Relaxed structures from a DFT study of an N vacancy near the interface of Si3N4 on Si(111)

They can include metastable forms and reference structures, such as a clean host or a free molecule. Learned potentials proposed many of the starting structures, and made any amorphous part.

A periodic cell (H25N82Si172, charge +3), relaxed in r2SCAN:
279
Lattice="11.5491 0 0 0 13.3358 0 -0.9832 0.6514 26.3475" pbc="T T T"
Si 3.866 0.484 0.357
Si 7.513 6.566 0.428
Si 11.196 6.709 0.497
Si 1.617 3.373 0.585
Si 3.657 7.014 0.598
Si 1.731 10.181 0.642
Si 5.665 10.218 0.698
Si 10.953 0.298 0.759
Si 5.35 3.816 0.819
Si 9.44 3.392 0.918
Si 9.303 10.268 0.933
Si 7.427 0.231 1.179
Si 1.693 5.713 1.191
Si 1.338 12.422 1.243
Si 11.297 9.009 1.302
Si 7.476 8.889 1.381
Si 3.595 2.492 1.548
Si 3.653 9.172 1.491
Si 5.42 12.424 1.515
Si 7.347 2.554 1.635
Si 9.371 5.673 1.567
Si 5.532 5.95 1.582
Si 11.333 2.377 1.751
Si 9.286 12.416 1.893
Si 1.704 5.726 3.671
Si 11.339 9.051 3.731
Si 1.685 12.498 3.68
Si 7.457 9.011 3.792
Si 3.637 9.111 3.84
Si 3.603 2.418 3.901
Si 9.385 5.736 3.915
Si 5.546 5.816 3.933
Si 5.491 12.455 3.869
Si 11.311 2.407 4.049
Si 7.421 2.475 3.975
Si 9.427 12.419 4.145
Si 1.705 7.94 4.546
Si 3.598 4.655 4.621
Si 11.344 4.661 4.646
Si 9.409 7.978 4.61
Si -0.151 11.278 4.607
Si 3.558 11.342 4.576
Si 7.415 11.274 4.604
Si 1.699 1.293 4.708
Si 5.515 1.323 4.708
Si 7.449 4.682 4.732
Si 5.53 8.018 4.704
Si 9.344 1.338 4.779
Si 1.7 7.936 6.939
Si 3.584 11.325 6.931
Si -0.245 4.635 7.014
Si 3.601 4.627 7.014
Si 9.384 7.964 6.977
Si -0.201 11.314 6.968
Si 7.401 11.304 6.976
Si 1.694 1.298 7.064
Si 5.524 1.321 7.061
Si 9.34 1.314 7.119
Si 7.455 4.654 7.072
Si 5.518 7.995 7.051
Si 1.697 10.177 7.702
Si 9.369 10.213 7.659
Si -0.248 0.206 7.821
Si 1.663 3.534 7.832
Si -0.232 6.85 7.754
Si 3.609 6.832 7.804
Si 7.44 6.877 7.802
Si 5.482 10.227 7.796
Si 3.616 13.506 7.798
Si 5.539 3.544 7.862
Si 9.367 3.531 7.87
Si 7.405 13.513 7.868
Si 1.684 10.202 10.026
Si 9.351 10.204 9.992
Si -0.236 6.829 10.102
Si 3.626 13.492 10.135
Si 1.641 3.534 10.213
Si 9.338 3.5 10.243
Si 3.627 6.798 10.178
Si 7.413 6.853 10.151
Si 5.48 10.217 10.159
Si -0.258 13.571 10.196
Si 5.563 3.538 10.252
Si 7.386 13.502 10.259
Si -0.262 9.093 10.679
Si 3.604 2.388 10.833
Si 3.548 9.042 10.823
Si 7.439 9.097 10.811
Si 9.349 5.755 10.875
Si 1.685 12.415 10.864
Si 9.364 12.387 10.85
Si 1.679 5.764 11.004
Si -0.289 2.46 11.104
Si 5.55 5.743 11.131
Si 5.459 12.384 11.118
Si 7.434 2.367 11.156
Si -0.303 9.078 12.963
Si 3.58 2.381 13.132
Si 3.453 9.05 13.135
Si 7.381 9.099 13.132
Si 9.347 5.801 13.196
Si 9.348 12.347 13.17
Si 1.642 12.465 13.202
Si 1.762 5.791 13.396
Si -0.328 2.567 13.544
Si 7.437 2.317 13.634
Si 5.6 5.743 13.597
Si 5.375 12.33 13.561
Si 9.338 8.046 13.845
Si -0.238 11.25 13.836
Si 1.639 1.381 14.014
Si 1.5 8.049 14.033
Si 5.419 8.111 13.989
Si 7.427 11.256 14.016
Si 3.636 4.496 14.124
Si -0.267 5.016 14.202
Si 3.352 11.133 14.153
Si 9.489 1.066 14.261
Si 5.278 1.232 14.329
Si 7.653 4.64 14.373
H 7.634 11.061 15.486
N 9.65 8.195 15.569
N 5.372 8.772 15.602
N 0.064 11.191 15.592
N 1.901 1.482 15.735
N 3.509 3.897 15.741
H 7.158 2.045 15.803
N -0.545 5.822 15.846
N 1.001 8.405 15.767
N 2.93 10.46 15.805
H 9.374 9.102 15.937
N 9.778 13.603 15.852
N 4.735 1.268 16.08
N 8.166 4.692 16.083
H 6.166 8.502 16.181
H 1.518 0.752 16.336
Si 3.281 2.259 16.33
Si -0.454 7.575 16.271
Si 1.26 10.083 16.255
Si 4.23 9.572 16.587
Si 10.869 12.38 16.588
H -0.22 3.064 16.74
Si 9.781 4.929 16.713
N 7.218 2.129 16.821
N 10.441 3.373 17.116
Si 8.701 13.403 17.194
Si 5.9 1.128 17.348
Si 7.165 3.826 17.281
Si 4.043 4.36 17.322
N 6.981 12.988 17.303
H 3.19 7.609 17.45
H 8.137 7.743 17.497
N 5.665 4.44 17.572
N 5.092 10.632 17.65
N 9.609 11.901 17.649
N 0.61 13.036 17.629
H 2.044 5.425 17.674
N 3.63 8.473 17.759
N 3.171 2.86 17.943
N 10.799 8.112 18.01
N 0.949 10.35 17.98
H 0.296 0.539 18.113
N 2.967 5.515 18.088
Si 6.529 11.509 18.053
N 9.595 5.747 18.227
Si 9.247 7.376 18.366
N 9.373 0.983 18.506
Si 9.728 2.646 18.461
N 7.752 10.332 18.486
H 3.482 13.006 18.538
N 8.216 3.52 18.688
Si 1.312 11.881 18.668
H 10.305 5.464 18.895
N 5.036 1.391 19
Si 0.024 9.282 19.003
N 3.074 12.196 19.017
Si 9.178 11.156 19.092
Si 4.43 11.052 19.173
N 6.096 8.039 19.322
Si 4.407 8.293 19.259
H 7.211 0.952 19.493
Si 3.721 2.535 19.483
N 5.763 12.053 19.532
Si 7.292 9.202 19.627
H 0.028 3.497 19.657
N -0.594 2.706 19.802
Si 3.052 5.565 19.796
Si 8.559 0.54 19.923
N 8.448 7.753 19.959
N 10.269 10.083 19.973
H 1.563 1.893 20.174
Si 7.773 4.152 20.161
N 3.67 7.113 20.193
N 4.119 9.733 20.209
Si 5.5 13.6 20.187
N 4.016 4.137 20.344
N 6.603 5.387 20.273
N 1.12 8.987 20.325
N 8.493 12.226 20.297
Si 6.83 6.985 20.443
N 1.063 11.986 20.375
N 2.465 1.867 20.667
N 1.532 6.061 20.653
H 9.05 7.878 20.78
Si 2.152 7.702 20.855
Si 2.731 12.416 20.88
N 9.255 4.404 20.998
N 8.955 1.59 21.217
Si 10.04 2.872 21.239
N 6.711 3.195 21.174
Si 5.506 4.402 21.207
N 7.108 9.87 21.165
Si 1.213 10.508 21.326
N 4.171 13.179 21.337
N 6.445 0.614 21.575
Si 7.673 11.447 21.685
Si 10.17 10.01 21.763
Si 3.72 9.709 21.944
Si 7.436 1.902 21.954
N 2.712 11.08 21.976
N 6.555 7.32 22.124
N 1.058 3.828 22.211
Si 0.976 5.518 22.165
Si 2.126 2.446 22.316
N 2.655 8.404 22.363
Si 9.56 4.995 22.519
Si 6.51 8.944 22.504
N 0.09 10.403 22.532
N 9.045 11.033 22.568
Si 5.371 13.1 22.57
N -0.624 6.009 22.682
N 9.634 8.563 22.739
N 5.347 4.985 22.886
N 6.444 11.843 22.935
N 4.996 9.559 23.017
N 10.132 3.324 23.126
N 3.497 2.789 23.334
N 8.221 5.515 23.325
H 2.919 5.74 23.262
N 0.941 1.658 23.448
Si 6.612 6.126 23.388
N 1.965 6.038 23.46
N 7.74 1.989 23.634
Si 0.28 3.299 23.628
Si 10.573 7.405 23.685
Si 2.072 7.705 23.846
Si 8.86 9.786 23.762
Si 4.537 4.023 24.043
N 7.218 9.473 24.036
Si 5.899 10.623 24.042
N 5.048 13.871 24.02
N 0.463 8.216 24.164
Si 0.134 9.93 24.19
Si 9.134 2.613 24.515
Si 6.447 1.435 24.569
Si 3.904 1.666 24.626
N 10.102 10.089 24.889
N 5.375 2.75 24.991
Si 8.458 5.714 25.03
H 1.966 11.226 24.964
Si 0.397 1.531 25.137
N 6.837 6.462 25.131
H 3.925 8.407 25.067
N 9.765 6.876 25.162
N 3.074 7.875 25.219
N 1.077 10.837 25.249
H 4.877 12.223 25.171
N 10.165 1.401 25.326
N 0.566 3.348 25.295
H 3.71 5.79 25.331
H 10.013 11.01 25.302
N 5.01 11.225 25.342
N 4.084 4.85 25.439
N 8.707 4.021 25.496
H 7.691 13.291 25.72
H 8.144 11.332 25.842
N 7.128 0.777 25.916
H 5.591 3.112 25.934
N 1.259 13.958 26.305

A periodic cell (H25N82Si172, charge +3), relaxed in r2SCAN:
279
Lattice="11.5491 0 0 0 13.3358 0 -0.9832 0.6514 26.3475" pbc="T T T"
Si 1.682 3.377 0.546
Si 7.482 6.514 0.478
Si 11.31 0.264 0.636
Si 11.197 6.683 0.563
Si 3.683 6.966 0.601
Si 5.361 3.626 0.749
Si 1.778 10.175 0.681
Si 5.683 10.204 0.738
Si 3.543 0.206 0.877
Si 9.454 3.324 0.896
Si 9.329 10.231 0.937
Si 7.502 0.144 1.133
Si 1.717 5.697 1.2
Si 11.327 8.999 1.339
Si 7.484 8.856 1.399
Si 3.687 9.119 1.5
Si 1.617 12.383 1.51
Si 3.565 2.406 1.62
Si 7.346 2.46 1.56
Si 9.365 5.614 1.576
Si 5.499 5.785 1.564
Si 5.494 12.39 1.607
Si 11.395 2.353 1.677
Si 9.482 12.432 1.752
Si 1.712 5.694 3.686
Si 7.464 8.983 3.801
Si 11.342 9.02 3.763
Si 7.432 2.419 3.914
Si 9.379 5.678 3.925
Si 5.544 5.763 3.92
Si 3.648 9.065 3.851
Si 1.646 12.394 3.882
Si 5.501 12.407 3.932
Si 3.586 2.415 3.956
Si 11.339 2.362 4
Si 9.454 12.401 4.047
Si 11.351 4.612 4.632
Si 1.711 7.907 4.558
Si 9.409 7.931 4.607
Si 3.583 11.276 4.639
Si 7.451 11.254 4.596
Si 1.698 1.256 4.749
Si 5.522 1.299 4.704
Si 9.359 1.304 4.737
Si 3.599 4.639 4.667
Si 7.441 4.616 4.714
Si 5.542 7.968 4.697
Si 11.341 11.222 4.699
Si 1.704 7.912 6.949
Si -0.242 4.602 7.004
Si 3.602 4.615 7.046
Si 9.386 7.934 6.975
Si 5.527 7.966 7.046
Si -0.231 11.278 7.035
Si 3.595 11.283 6.974
Si 7.43 11.284 6.971
Si 1.688 1.277 7.094
Si 5.529 1.303 7.056
Si 9.351 1.287 7.088
Si 7.455 4.618 7.057
Si -0.231 6.82 7.745
Si 1.692 10.15 7.722
Si 9.357 10.171 7.704
Si 1.662 3.515 7.847
Si 3.615 6.821 7.82
Si 7.446 6.843 7.791
Si 5.509 10.198 7.798
Si -0.256 13.521 7.84
Si 3.623 13.482 7.795
Si 5.543 3.522 7.866
Si 9.369 3.501 7.854
Si 7.416 13.496 7.856
Si 1.681 10.187 10.042
Si 9.343 10.181 10.026
Si -0.237 6.815 10.093
Si 7.421 6.838 10.141
Si 3.628 13.475 10.129
Si 1.638 3.526 10.221
Si 9.34 3.485 10.23
Si 3.63 6.796 10.186
Si 5.493 10.202 10.161
Si 7.391 13.493 10.249
Si -0.263 13.562 10.209
Si 5.567 3.528 10.251
Si -0.262 9.076 10.691
Si 3.606 2.373 10.813
Si 3.553 9.039 10.832
Si 7.436 9.075 10.832
Si 9.354 5.739 10.866
Si 1.683 12.407 10.866
Si 9.361 12.375 10.859
Si 1.677 5.761 10.996
Si 7.438 2.358 11.149
Si -0.292 2.452 11.109
Si 5.559 5.74 11.118
Si 5.465 12.373 11.109
Si -0.304 9.081 12.974
Si 3.584 2.383 13.105
Si 3.455 9.062 13.144
Si 7.38 9.099 13.15
Si 9.356 5.802 13.187
Si 9.342 12.354 13.177
Si 1.637 12.476 13.202
Si 1.759 5.806 13.381
Si -0.331 2.573 13.546
Si 7.441 2.323 13.623
Si 5.612 5.763 13.571
Si 5.376 12.335 13.552
Si 9.337 8.044 13.849
Si -0.243 11.26 13.839
Si 1.641 1.396 14.004
Si 1.503 8.06 14.039
Si 5.417 8.125 14.003
Si 7.425 11.261 14.023
Si 3.65 4.519 14.053
Si -0.26 5.021 14.202
Si 3.347 11.151 14.152
Si 9.485 1.073 14.266
Si 5.287 1.24 14.306
Si 7.654 4.651 14.354
H 7.625 11.072 15.496
N 9.645 8.194 15.576
N 5.363 8.788 15.619
N 0.05 11.203 15.599
N 1.914 1.522 15.722
N 3.543 3.934 15.67
H 7.149 2.101 15.795
N -0.536 5.836 15.847
N 1.001 8.419 15.778
N 2.922 10.488 15.809
H 9.371 9.106 15.933
N 9.767 13.609 15.863
N 4.744 1.287 16.053
N 8.164 4.723 16.062
H 6.152 8.515 16.201
H 1.537 0.799 16.335
Si 3.308 2.305 16.277
Si -0.454 7.586 16.274
Si 1.254 10.1 16.258
Si 4.225 9.609 16.591
Si 10.86 12.392 16.596
H -0.243 3.087 16.741
Si 9.77 4.957 16.698
N 7.198 2.185 16.813
N 10.414 3.396 17.108
Si 4.063 4.425 17.243
Si 8.696 13.408 17.206
Si 5.897 1.167 17.334
Si 7.156 3.88 17.268
N 6.974 13.024 17.31
N 5.673 4.54 17.538
H 3.196 7.648 17.454
H 8.107 7.808 17.498
H 2.056 5.496 17.613
N 0.601 13.061 17.63
N 5.083 10.67 17.662
N 9.609 11.922 17.682
N 3.615 8.521 17.767
N 3.215 2.943 17.866
N 2.985 5.585 18.015
N 10.783 8.134 18.014
N 0.93 10.373 17.984
H 0.278 0.565 18.109
Si 6.511 11.558 18.071
N 9.561 5.785 18.205
Si 9.693 2.67 18.449
Si 9.219 7.415 18.352
N 9.334 1.01 18.512
N 7.733 10.385 18.519
H 3.44 13.042 18.557
N 8.189 3.554 18.691
Si 1.289 11.902 18.671
H 10.261 5.499 18.882
N 5.037 1.448 18.976
Si 0 9.309 19.001
N 3.042 12.217 19.022
Si 9.162 11.195 19.131
Si 4.412 11.096 19.181
N 6.085 8.081 19.334
Si 4.404 8.347 19.257
Si 3.75 2.639 19.405
H 7.178 0.975 19.538
N 5.732 12.112 19.542
H 0.042 3.477 19.605
Si 7.272 9.248 19.648
Si 3.092 5.616 19.715
N -0.615 2.721 19.77
Si 8.536 0.58 19.942
H 1.614 1.852 20.012
N 8.431 7.795 19.96
N 10.249 10.098 19.994
Si 7.764 4.185 20.17
N 3.662 7.156 20.175
N 4.1 9.775 20.219
Si 5.452 13.663 20.194
N 4.052 4.225 20.293
N 6.608 5.427 20.283
N 1.097 9.016 20.324
N 8.482 12.267 20.349
N 1.031 12.001 20.382
N 2.476 2.087 20.505
N 1.499 6.12 20.541
Si 6.819 7.025 20.456
Si 2.151 7.749 20.82
H 9.041 7.904 20.776
Si 2.693 12.407 20.893
N 9.284 4.474 20.96
N 8.938 1.652 21.214
Si 10.06 2.909 21.221
Si 5.503 4.464 21.244
N 7.06 9.916 21.183
N 6.741 3.268 21.254
Si 1.176 10.525 21.335
N 4.098 13.225 21.319
N 6.343 0.709 21.61
Si 7.646 11.478 21.726
Si 10.153 9.981 21.78
Si 7.426 1.923 22.011
Si 1.043 5.525 22.024
Si 3.697 9.736 21.953
N 2.672 11.088 21.997
Si 2.13 2.603 22.131
N 6.538 7.359 22.139
N 0.925 3.843 22.176
N 2.649 8.406 22.349
Si 9.436 4.955 22.524
Si 6.467 8.979 22.517
N 0.069 10.376 22.551
N 9.017 10.98 22.586
Si 5.268 13.173 22.602
N 9.639 8.487 22.754
N 5.274 5.065 22.893
N -0.569 5.78 22.94
N 4.963 9.606 23.034
N 6.393 11.926 22.967
N 10.087 3.329 23.112
N 1.506 1.367 23.195
N 3.482 2.9 23.199
H 2.937 5.691 23.241
N 8.169 5.544 23.347
N 1.98 6.017 23.367
Si 6.547 6.156 23.412
N 7.763 1.837 23.681
Si 0.058 4.103 23.671
Si 10.565 7.378 23.786
Si 2.087 7.686 23.826
Si 8.838 9.735 23.778
N 4.727 0.621 24.017
Si 4.534 3.969 24.047
N 7.184 9.496 24.044
Si 3.122 1.388 24.067
Si 5.871 10.671 24.066
N 0.476 8.179 24.166
Si 0.132 9.908 24.212
Si 9.186 2.515 24.475
Si 6.26 1.467 24.57
Si 0.689 1.712 24.773
N 5.662 2.993 24.885
N 10.095 10.005 24.892
H 3.972 8.265 25.047
H 1.936 11.238 24.962
N 0.642 3.52 25.113
Si 8.425 5.676 25.071
N 10.47 1.411 25.184
N 6.809 6.435 25.164
N 9.748 6.836 25.22
N 3.065 7.838 25.207
H 4.818 12.241 25.221
H 6.405 3.587 25.25
N 1.055 10.842 25.267
N 3.969 4.756 25.433
H 3.491 5.646 25.379
H 9.992 10.884 25.381
N 4.994 11.246 25.38
N 2.198 1.128 25.509
N 8.734 3.955 25.462
H 7.538 13.164 25.547
H 8.157 11.231 25.831
N 6.92 13.921 25.807

A periodic cell (H25N82Si172, net moment 1 μB), relaxed in r2SCAN:
279
Lattice="11.5491 0 0 0 13.3358 0 -0.9832 0.6514 26.3475" pbc="T T T"
Si 7.454 6.504 0.442
Si 1.635 3.27 0.502
Si 11.19 6.691 0.479
Si 11.145 0.328 0.589
Si 3.655 6.969 0.591
Si 1.792 10.227 0.643
Si 3.635 0.119 0.654
Si 5.297 3.59 0.684
Si 5.715 10.192 0.718
Si 9.405 3.377 0.89
Si 9.334 10.228 0.918
Si 7.516 0.152 1.089
Si 1.692 5.64 1.123
Si 11.343 9.01 1.263
Si 1.578 12.48 1.332
Si 7.498 8.837 1.382
Si 3.547 2.309 1.524
Si 7.314 2.468 1.547
Si 5.469 5.756 1.51
Si 3.684 9.136 1.479
Si 9.356 5.647 1.554
Si 5.528 12.373 1.574
Si 11.33 2.365 1.684
Si 9.455 12.419 1.774
Si 1.7 5.678 3.626
Si 11.347 9.019 3.708
Si 7.465 8.973 3.785
Si 3.649 9.071 3.828
Si 1.65 12.416 3.754
Si 3.586 2.362 3.876
Si 7.425 2.42 3.897
Si 5.535 5.742 3.872
Si 9.376 5.701 3.899
Si 5.507 12.401 3.902
Si 11.319 2.372 3.994
Si 9.433 12.391 4.053
Si 1.71 7.896 4.518
Si 3.588 4.601 4.598
Si 11.342 4.621 4.621
Si 9.419 7.941 4.598
Si 7.443 11.239 4.601
Si 11.361 11.23 4.638
Si 3.567 11.294 4.596
Si 1.688 1.246 4.709
Si 5.52 1.29 4.687
Si 9.349 1.3 4.735
Si 7.441 4.62 4.692
Si 5.536 7.951 4.668
Si 1.707 7.905 6.918
Si 3.595 11.287 6.942
Si 5.532 1.293 7.041
Si -0.241 4.61 6.994
Si 3.601 4.596 6.995
Si 7.458 4.618 7.039
Si 9.394 7.939 6.967
Si 5.527 7.954 7.022
Si -0.215 11.278 6.988
Si 7.427 11.273 6.972
Si 1.69 1.273 7.061
Si 9.349 1.285 7.084
Si -0.224 6.825 7.749
Si 1.698 10.145 7.703
Si 9.373 10.176 7.695
Si 1.664 3.511 7.831
Si 5.543 3.515 7.848
Si 3.615 6.803 7.792
Si 7.451 6.842 7.784
Si 5.502 10.188 7.787
Si -0.25 13.515 7.825
Si 3.622 13.48 7.787
Si 9.372 3.502 7.851
Si 7.418 13.489 7.858
Si 1.693 10.182 10.029
Si 9.36 10.181 10.024
Si -0.225 6.821 10.101
Si 7.428 6.833 10.137
Si 3.636 13.474 10.124
Si 1.648 3.526 10.214
Si 5.573 3.518 10.239
Si 9.351 3.485 10.232
Si 3.635 6.784 10.169
Si 5.498 10.193 10.154
Si -0.251 13.556 10.2
Si 7.404 13.488 10.254
Si -0.247 9.081 10.716
Si 3.611 2.37 10.827
Si 3.56 9.027 10.831
Si 7.449 9.071 10.835
Si 9.365 5.742 10.879
Si 1.696 12.399 10.867
Si 9.377 12.371 10.875
Si 1.686 5.76 11.012
Si -0.279 2.449 11.112
Si 5.563 5.728 11.112
Si 5.473 12.367 11.109
Si 7.449 2.354 11.155
Si -0.281 9.097 13.007
Si 3.591 2.377 13.123
Si 3.471 9.053 13.147
Si 9.369 5.814 13.203
Si 7.392 9.09 13.158
Si 9.374 12.353 13.2
Si 1.665 12.464 13.205
Si 1.771 5.822 13.408
Si 7.462 2.318 13.637
Si -0.308 2.578 13.555
Si 5.616 5.74 13.569
Si 5.393 12.332 13.554
Si 9.361 8.057 13.878
Si -0.208 11.272 13.892
Si 1.653 1.378 14.026
Si 5.426 8.097 14.006
Si 7.443 11.257 14.021
Si 3.646 4.507 14.089
Si 1.52 8.081 14.088
Si -0.249 5.042 14.232
Si 3.374 11.134 14.17
Si 9.52 1.074 14.291
Si 5.298 1.237 14.323
Si 7.668 4.652 14.365
H 7.635 11.049 15.489
N 9.674 8.22 15.599
N 5.346 8.685 15.638
N 0.128 11.255 15.637
N 1.927 1.483 15.739
N 3.522 3.919 15.698
H 7.127 2.102 15.798
N 1.022 8.453 15.816
N 2.97 10.472 15.812
N -0.533 5.86 15.865
N 9.823 13.623 15.869
H 9.363 9.113 15.973
N 4.751 1.271 16.053
N 8.164 4.736 16.067
H 6.089 8.337 16.241
Si 3.312 2.28 16.307
Si -0.43 7.619 16.327
Si 1.303 10.139 16.339
H 1.492 0.828 16.393
Si 4.257 9.574 16.624
Si 9.772 4.975 16.723
Si -0.62 12.422 16.669
N 7.176 2.197 16.813
H -0.222 3.129 16.79
N 10.406 3.408 17.103
N 7.003 12.999 17.246
Si 8.723 13.395 17.193
Si 7.136 3.888 17.27
Si 4.03 4.417 17.288
Si 5.908 1.143 17.352
N 5.652 4.56 17.512
H 3.177 7.647 17.536
H 8.179 7.831 17.528
H 3.42 12.424 17.549
H 2.012 5.464 17.659
N 5.159 10.583 17.669
N 9.624 11.916 17.651
N 3.602 8.531 17.806
N 0.592 13.101 17.756
N 3.208 2.915 17.888
N 0.961 10.447 18.044
Si 6.561 11.5 18.022
N 2.941 5.567 18.056
N 10.831 8.161 18.057
H 0.211 0.575 18.24
N 9.577 5.803 18.224
Si 9.267 7.433 18.413
N 9.354 1.017 18.487
Si 9.684 2.682 18.454
N 7.802 10.347 18.501
N 3.159 12.203 18.506
N 8.179 3.58 18.675
Si 1.497 11.997 18.753
N 5.061 1.441 18.978
H 10.133 5.416 18.979
Si 0.074 9.357 19.045
Si 9.205 11.191 19.111
Si 4.386 11.188 19.16
Si 4.387 8.422 19.314
H 7.21 0.985 19.413
Si 3.727 2.571 19.433
N 6.075 8.121 19.363
N 5.826 12.074 19.46
H 0.033 3.486 19.629
Si 7.302 9.248 19.655
N -0.65 2.751 19.779
Si 3.043 5.622 19.772
Si 8.524 0.587 19.914
H 1.673 1.559 20.011
N 8.436 7.778 19.989
N 10.312 10.146 19.991
Si 5.467 13.579 20.121
Si 7.718 4.19 20.162
N 3.674 7.167 20.176
N 3.992 4.181 20.291
N 6.55 5.429 20.278
N 4.077 9.869 20.27
N 8.527 12.269 20.302
N 1.168 9.048 20.369
N 2.453 1.955 20.531
Si 6.781 7.026 20.465
N 1.447 12.066 20.501
N 1.531 6.12 20.652
H 9.022 7.904 20.824
Si 2.181 7.743 20.88
N 9.212 4.473 20.969
N 8.911 1.664 21.185
Si 10.004 2.937 21.228
N 6.659 3.228 21.157
Si 5.444 4.43 21.218
N 7.159 9.902 21.199
N 4.275 12.956 21.244
Si 1.357 10.565 21.396
N 6.468 0.617 21.477
Si 7.74 11.481 21.701
Si 10.224 10.059 21.766
Si 2.689 12.689 21.767
Si 7.386 1.932 21.944
Si 3.748 9.768 22.044
Si 1.994 2.534 22.111
N 0.896 3.889 22.147
Si 0.903 5.571 22.143
N 6.497 7.343 22.143
N 2.723 8.392 22.387
N 2.708 11.05 22.397
Si 9.489 5.043 22.508
Si 6.555 8.966 22.54
N 0.134 10.452 22.521
Si 5.473 13.064 22.496
N 9.114 11.089 22.577
N -0.692 6.069 22.657
N 9.655 8.621 22.732
N 5.213 4.966 22.887
N 6.554 11.875 22.967
N 3.392 2.68 23.121
N 10.012 3.379 23.118
N 5.063 9.6 23.063
N 0.792 1.677 23.174
H 2.855 5.724 23.239
N 8.134 5.555 23.297
N 1.91 6.048 23.444
Si 6.488 6.099 23.385
N 7.622 1.968 23.612
Si 0.15 3.244 23.574
Si 3.28 0.987 23.739
Si 10.558 7.451 23.677
Si 2.071 7.709 23.843
Si 8.913 9.846 23.769
N 4.934 13.867 23.872
Si 4.389 3.829 24.007
N 7.284 9.5 24.06
Si 5.973 10.666 24.076
N 0.464 8.245 24.154
Si 0.187 9.973 24.181
Si 6.246 1.459 24.538
Si 8.992 2.614 24.5
Si 0.795 1.392 24.936
N 5.499 2.91 24.936
N 10.161 10.149 24.892
Si 8.392 5.756 24.992
H 2.036 11.215 24.95
N 6.757 6.459 25.127
N 9.715 6.913 25.139
H 3.958 8.303 25.062
N 2.455 0.883 25.242
N 0.612 3.23 25.211
N 3.053 7.874 25.224
H 4.973 12.256 25.237
N 9.872 1.42 25.297
H 6.213 3.558 25.269
H 3.293 5.53 25.307
N 1.137 10.862 25.251
H 10.077 11.084 25.273
N 3.842 4.684 25.373
N 5.075 11.25 25.378
N 8.61 4.078 25.468
H 7.877 13.618 25.564
H 8.145 11.25 25.831
N 6.928 13.912 25.77
